Relaxed point defects in Mn5Co3 (P4/mmm)

Each is one defect in a periodic cell, named by the atoms that it adds and removes. Nearby atoms may have rearranged, and its site needn't be the most stable one. Unless it was free, the lattice is the bulk crystal's, which may come from another functional.

One Mn vacancy (Co36Mn59, net moment 164.1 μB), relaxed in r2SCAN:
95
Lattice="5.8461 -8.7691 0 5.8461 8.7691 0 2.923 -5.8461 11.4194" pbc="T T T"
Mn 5.846 -5.793 0
Mn 2.904 -2.906 0
Mn 5.846 -2.899 0
Mn 8.788 -2.907 0
Mn 2.968 0 0
Mn 5.846 0 0
Mn 8.724 0 0
Mn 2.904 2.907 0
Mn 5.846 2.899 0
Mn 8.788 2.906 0
Mn 5.846 5.793 0
Mn 7.245 -7.369 1.523
Mn 1.399 -1.4 1.523
Mn 10.293 -1.401 1.523
Mn 10.293 1.4 1.522
Mn 4.381 -4.381 1.553
Mn 7.311 -4.382 1.553
Mn 4.376 -1.456 1.555
Mn 7.315 -1.457 1.555
Mn 4.376 1.456 1.555
Mn 7.315 1.456 1.554
Mn 4.38 4.382 1.553
Mn 7.311 4.382 1.553
Co 8.753 -5.861 2.873
Co 5.846 -5.848 2.881
Co 2.907 -2.907 2.873
Co 5.846 -2.917 2.884
Co 8.784 -2.909 2.873
Co 2.912 0 2.888
Co 5.846 0 2.888
Co 8.78 -0.001 2.887
Co 5.846 2.918 2.882
Co 8.784 2.909 2.87
Co 5.846 5.848 2.882
Co 5.846 -8.77 2.955
Mn 7.31 -10.236 4.33
Mn 7.309 -7.301 4.328
Mn 4.381 -4.38 4.313
Mn 7.311 -4.381 4.316
Mn 10.226 -4.388 4.315
Mn 4.38 -1.459 4.324
Mn 7.312 -1.462 4.323
Mn 10.228 -1.469 4.33
Mn 4.38 1.461 4.322
Mn 7.312 1.46 4.319
Mn 10.228 1.467 4.326
Mn 7.311 4.382 4.313
Co 5.845 -8.77 5.72
Co 8.767 -8.768 5.714
Co 5.844 -5.842 5.707
Co 8.768 -5.845 5.709
Co 2.922 -2.92 5.71
Co 5.846 -2.92 5.708
Co 8.77 -2.926 5.712
Co 11.693 -2.926 5.709
Co 5.847 -0.001 5.71
Co 8.771 -0.004 5.712
Co 5.848 2.922 5.705
Co 8.77 2.924 5.7
Mn 7.304 -10.228 7.106
Mn 4.387 -7.313 7.094
Mn 7.303 -7.306 7.1
Mn 10.235 -7.307 7.097
Mn 4.388 -4.377 7.09
Mn 7.303 -4.384 7.096
Mn 10.236 -4.387 7.096
Mn 4.389 -1.458 7.104
Mn 7.304 -1.465 7.104
Mn 10.235 -1.467 7.106
Mn 7.306 1.455 7.091
Mn 7.305 4.39 7.089
Co 8.769 -11.694 8.537
Co 5.831 -8.755 8.549
Co 8.769 -8.764 8.537
Co 5.835 -5.845 8.533
Co 8.769 -5.846 8.531
Co 11.703 -5.846 8.532
Co 5.831 -2.937 8.546
Co 8.769 -2.929 8.536
Co 11.708 -2.939 8.546
Co 5.862 0.015 8.547
Co 8.77 0.002 8.539
Co 8.769 2.923 8.465
Mn 7.304 -10.228 9.867
Mn 10.235 -10.228 9.866
Mn 7.3 -7.302 9.865
Mn 10.239 -7.302 9.864
Mn 4.322 -7.246 9.897
Mn 4.322 -4.445 9.896
Mn 7.3 -4.389 9.864
Mn 10.239 -4.39 9.864
Mn 13.216 -4.446 9.896
Mn 7.304 -1.465 9.866
Mn 10.235 -1.465 9.867
Mn 7.371 1.523 9.896

One Co vacancy (Co35Mn60, net moment 160.6 μB), relaxed in r2SCAN:
95
Lattice="5.8461 -8.7691 0 5.8461 8.7691 0 2.923 -5.8461 11.4194" pbc="T T T"
Mn 5.846 -5.866 0.013
Mn 2.9 -2.901 0.018
Mn 5.846 -2.922 0.002
Mn 8.792 -2.901 0.018
Mn 2.899 0 0.013
Mn 5.846 0 0.001
Mn 8.793 0 0.012
Mn 2.9 2.902 0.019
Mn 5.846 2.923 0.002
Mn 8.792 2.901 0.018
Mn 5.846 5.867 0.013
Mn 4.382 -4.383 1.548
Mn 7.31 -4.383 1.548
Mn 4.382 4.383 1.548
Mn 7.309 4.383 1.548
Mn 7.242 -7.372 1.632
Mn 4.382 -1.461 1.551
Mn 7.31 -1.461 1.551
Mn 1.395 -1.397 1.633
Mn 10.296 -1.397 1.632
Mn 10.296 1.397 1.631
Mn 4.382 1.46 1.551
Mn 7.309 1.46 1.55
Co 8.763 -5.852 2.878
Co 5.846 -5.806 2.893
Co 2.917 -2.917 2.878
Co 5.846 -2.919 2.884
Co 8.774 -2.918 2.879
Co 2.959 0 2.896
Co 5.846 0 2.887
Co 8.733 0 2.896
Co 5.846 2.919 2.883
Co 8.775 2.918 2.877
Co 5.846 5.806 2.893
Mn 7.325 -10.251 4.315
Mn 7.325 -7.288 4.314
Mn 4.382 -4.376 4.321
Mn 7.311 -4.376 4.323
Mn 10.227 -4.393 4.323
Mn 4.39 -1.464 4.326
Mn 7.302 -1.465 4.326
Mn 10.213 -1.482 4.314
Mn 4.39 1.464 4.326
Mn 7.302 1.464 4.324
Mn 10.213 1.481 4.312
Mn 7.311 4.376 4.321
Co 5.847 -8.77 5.73
Co 8.77 -8.77 5.705
Co 5.847 -5.843 5.702
Co 8.771 -5.844 5.712
Co 2.925 -2.924 5.711
Co 5.846 -2.923 5.711
Co 8.767 -2.925 5.712
Co 11.692 -2.926 5.703
Co 5.846 -0.001 5.711
Co 8.768 -0.002 5.703
Co 5.846 2.923 5.71
Co 8.767 2.925 5.709
Mn 7.309 -10.231 7.093
Mn 4.384 -7.308 7.085
Mn 7.31 -7.306 7.092
Mn 10.23 -7.309 7.096
Mn 4.386 -4.382 7.089
Mn 7.308 -4.384 7.096
Mn 10.23 -4.383 7.097
Mn 4.385 -1.46 7.097
Mn 7.307 -1.463 7.097
Mn 10.229 -1.465 7.093
Mn 7.306 1.458 7.089
Mn 7.306 4.388 7.09
Co 8.77 -11.689 8.53
Co 5.845 -8.77 8.533
Co 8.768 -8.768 8.535
Co 5.844 -5.846 8.525
Co 8.77 -5.845 8.534
Co 11.694 -5.846 8.527
Co 5.845 -2.923 8.533
Co 8.768 -2.924 8.537
Co 11.693 -2.922 8.531
Co 5.847 0 8.533
Co 8.77 -0.003 8.529
Co 8.769 2.924 8.512
Mn 7.305 -10.228 9.874
Mn 10.233 -10.228 9.875
Mn 4.381 -7.305 9.851
Mn 7.304 -7.305 9.867
Mn 10.235 -7.305 9.868
Mn 4.381 -4.387 9.852
Mn 7.303 -4.387 9.868
Mn 10.235 -4.386 9.868
Mn 13.158 -4.386 9.853
Mn 7.305 -1.464 9.875
Mn 10.233 -1.464 9.874
Mn 7.312 1.464 9.852
Mn 8.769 2.923 11.344
